Relaxed surfaces of TaS3 (P21/m)

Miller indices refer to the conventional cell with roughly a = 5.0 Å, b = 3.4 Å, c = 9.0 Å, beta = 97.3°. A slab's termination, or an adsorbate's site, needn't be the most stable one. Unless it was free, the lattice is the bulk crystal's, which may come from another functional.

A (101) slab (18 S and 6 Ta atoms), relaxed in r2SCAN+rVV10 with the first 12 atoms held:
24
Lattice="3.3417 0 0 0 10.6995 0 0 0 30.2734" pbc="T T F"
S 2.506 1.597 12.764
Ta 0.835 3.432 12.955
Ta 2.506 7.267 13.279
S 0.835 9.103 13.469
S 0.835 5.726 14.359
S 2.506 2.991 14.744
S 0.835 10.542 15.529
S 2.506 7.806 15.914
S 2.506 4.43 16.804
Ta 0.835 6.266 16.994
Ta 2.506 10.101 17.319
S 0.835 1.237 17.509
S 0.835 4.312 7.675
Ta 2.506 4.499 9.43
S 0.835 6.377 9.58
S 0.835 2.92 10.419
S 0.835 7.683 11.382
S 2.506 5.014 11.956
S 0.835 8.519 18.318
S 2.506 5.85 18.891
S 2.506 10.613 19.854
S 2.506 7.156 20.693
Ta 0.835 9.034 20.844
S 2.506 9.221 22.598

A (10-3) slab (24 S and 8 Ta atoms), relaxed in r2SCAN+rVV10 with the first 16 atoms held:
32
Lattice="3.3417 0 0 0 16.1714 0 0 0 27.7184" pbc="T T F"
S 2.506 14.428 11.439
S 0.835 2.682 11.514
Ta 0.835 0.028 11.95
S 0.835 7.586 12.25
S 2.506 12.313 12.796
Ta 2.506 3.701 13.096
S 2.506 1.046 13.532
S 0.835 5.471 13.607
S 2.506 10.28 14.111
S 0.835 14.705 14.187
Ta 0.835 12.051 14.623
S 0.835 3.438 14.923
S 2.506 8.165 15.468
Ta 2.506 15.724 15.769
S 2.506 13.07 16.204
S 0.835 1.323 16.28
S 2.506 4.401 7.496
S 2.506 2.549 8.552
S 0.835 6.767 8.862
Ta 0.835 4.251 9.357
S 0.835 9.555 10.127
S 2.506 0.368 10.154
Ta 2.506 7.807 10.429
S 2.506 5.177 10.929
S 0.835 10.575 16.79
Ta 0.835 7.945 17.29
S 2.506 6.196 17.592
S 0.835 15.383 17.565
Ta 2.506 11.501 18.362
S 2.506 8.985 18.856
S 0.835 13.202 19.167
S 0.835 11.351 20.222

A (102) slab (24 S and 8 Ta atoms), relaxed in r2SCAN+rVV10 with the first 20 atoms held:
32
Lattice="3.3417 0 0 0 14.1231 0 0 0 31.6094" pbc="T T F"
S 0.835 8.823 12.008
Ta 2.506 7.01 12.351
Ta 0.835 3.243 13.137
S 2.506 1.429 13.48
S 0.835 10.791 13.571
S 0.835 5.843 13.827
S 2.506 8.28 14.722
S 2.506 3.332 14.978
S 0.835 12.694 15.069
Ta 2.506 10.88 15.412
Ta 0.835 7.113 16.198
S 2.506 5.3 16.54
S 0.835 0.539 16.631
S 0.835 9.713 16.887
S 2.506 12.151 17.782
S 2.506 7.202 18.038
S 0.835 2.442 18.129
Ta 2.506 0.628 18.472
Ta 0.835 10.984 19.258
S 2.506 9.17 19.601
S 0.835 2.375 7.842
S 0.835 5.016 9.016
Ta 2.506 3.202 9.401
S 0.835 6.929 10.472
S 0.835 2.029 10.864
S 2.506 4.464 11.71
S 0.835 13.53 19.9
S 2.506 1.842 20.746
S 2.506 11.065 21.138
Ta 0.835 0.669 22.209
S 2.506 12.978 22.593
S 2.506 1.496 23.767
